Relaxed crystal structures

Ba6Ti5OS15 (C2221), relaxed in r2SCAN:
{"group": "C222_1", "cell": {"a": 6.742, "b": 15.74, "c": 23.926}, "sites": [["Ba", "8c", 0.1954, 0.1444, 0.0172], ["Ba", "8c", 0.2042, 0.3914, 0.836], ["Ba", "8c", 0.2179, 0.0986, 0.8223], ["Ti", "4a", 0.6715, 0, 0], ["Ti", "8c", 0.1915, 0.2431, 0.1955], ["Ti", "8c", 0.2346, 0.3713, 0.0948], ["O", "4b", 0, 0.2562, 0.25], ["S", "4b", 0, 0.7561, 0.25], ["S", "8c", 0.0253, 0.2615, 0.3837], ["S", "8c", 0.0469, 0.2365, 0.6096], ["S", "8c", 0.0509, 0.0139, 0.5726], ["S", "8c", 0.0497, 0.4832, 0.4264], ["S", "8c", 0.1986, 0.347, 0.994], ["S", "8c", 0.2082, 0.0993, 0.1966], ["S", "8c", 0.2125, 0.4118, 0.1911]]}

KCuTiS3 (Cmcm), relaxed in r2SCAN:
{"group": "Cmcm", "cell": {"a": 3.599, "b": 14.122, "c": 9.486}, "sites": [["K", "4c", 0, 0.7459, 0.25], ["Cu", "4c", 0, 0.4639, 0.25], ["Ti", "4a", 0, 0, 0], ["S", "4c", 0, 0.0619, 0.25], ["S", "8f", 0, 0.3837, 0.0469]]}

K2Cu2TiS4 (P42/mcm), relaxed in r2SCAN:
{"group": "P4_2/mcm", "cell": {"a": 5.532, "c": 12.865}, "sites": [["K", "4i", 0.2589, 0.2589, 0], ["Cu", "4e", 0, 0.5, 0.25], ["Ti", "2b", 0, 0, 0.25], ["S", "8o", 0.2398, 0.2398, 0.3498]]}

Cs2TiTeS2 (Cmcm), relaxed in r2SCAN:
{"group": "Cmcm", "cell": {"a": 12.631, "b": 9.83, "c": 6.643}, "sites": [["Cs", "8g", 0.167, 0.1793, 0.25], ["Ti", "4c", 0, 0.565, 0.25], ["Te", "4c", 0, 0.8312, 0.25], ["S", "8e", 0.3729, 0, 0]]}

Cs2TiTeS2 (C2/m), relaxed in r2SCAN:
{"group": "C2/m", "cell": {"a": 14.546, "b": 7.534, "c": 10.596, "beta": 125.24}, "sites": [["Cs", "4i", 0.2183, 0, 0.8399], ["Cs", "4i", 0.4319, 0, 0.6439], ["Ti", "4i", 0.1123, 0, 0.1683], ["Te", "4i", 0.1109, 0, 0.4099], ["S", "4i", 0.2829, 0, 0.2235], ["S", "4g", 0, 0.2291, 0]]}

Cs3TiS3 (Cmce), relaxed in r2SCAN:
{"group": "Cmce", "cell": {"a": 19.294, "b": 7.507, "c": 13.683}, "sites": [["Cs", "16g", 0.1762, 0.3577, 0.1257], ["Cs", "8f", 0, 0.1182, 0.3095], ["Ti", "8d", 0.0753, 0, 0], ["S", "16g", 0.3575, 0.3739, 0.1226], ["S", "8f", 0, 0.2185, 0.0621]]}

CsTiS2 (Immm), relaxed in r2SCAN:
{"group": "Immm", "cell": {"a": 7.358, "b": 12.07, "c": 5.901}, "sites": [["Cs", "4h", 0, 0.3244, 0.5], ["Ti", "4i", 0, 0, 0.2511], ["S", "4g", 0, 0.15, 0], ["S", "4f", 0.2448, 0, 0.5]]}

CsTiS2 (Immm), no spin, relaxed in r2SCAN:
{"group": "Immm", "cell": {"a": 7.411, "b": 12.273, "c": 5.67}, "sites": [["Cs", "4h", 0, 0.3292, 0.5], ["Ti", "4i", 0, 0, 0.2512], ["S", "4g", 0, 0.1507, 0], ["S", "4f", 0.2492, 0, 0.5]]}

K3TiS3 (Cmce), relaxed in r2SCAN:
{"group": "Cmce", "cell": {"a": 18.32, "b": 6.89, "c": 12.711}, "sites": [["K", "16g", 0.177, 0.3506, 0.1298], ["K", "8f", 0, 0.134, 0.323], ["Ti", "8d", 0.0795, 0, 0], ["S", "16g", 0.3498, 0.3358, 0.1211], ["S", "8f", 0, 0.221, 0.0817]]}

Cs3TiS3 (C2/m), relaxed in r2SCAN:
{"group": "C2/m", "cell": {"a": 9.142, "b": 13.747, "c": 8.308, "beta": 106.35}, "sites": [["Cs", "4g", 0, 0.1742, 0], ["Cs", "4h", 0, 0.2754, 0.5], ["Cs", "4i", 0.3833, 0, 0.1476], ["Ti", "4i", 0.1478, 0, 0.6367], ["S", "4i", 0.1038, 0, 0.3423], ["S", "8j", 0.2226, 0.3641, 0.2327]]}

Cs3TiS3 (P-1), relaxed in r2SCAN:
{"group": "P-1", "cell": {"a": 8.429, "b": 8.075, "c": 8.291, "alpha": 98.57, "beta": 99.19, "gamma": 112.82}, "sites": [["Cs", "2i", 0.8229, 0.1722, -0.0046], ["Cs", "2i", 0.7425, 0.2951, 0.5091], ["Cs", "2i", 0.3932, 0.3751, 0.1495], ["Ti", "2i", 0.1493, 0.1447, 0.6371], ["S", "2i", 0.0918, 0.1198, 0.3437], ["S", "2i", 0.1438, 0.4099, 0.7803], ["S", "2i", 0.4143, 0.1383, 0.755]]}
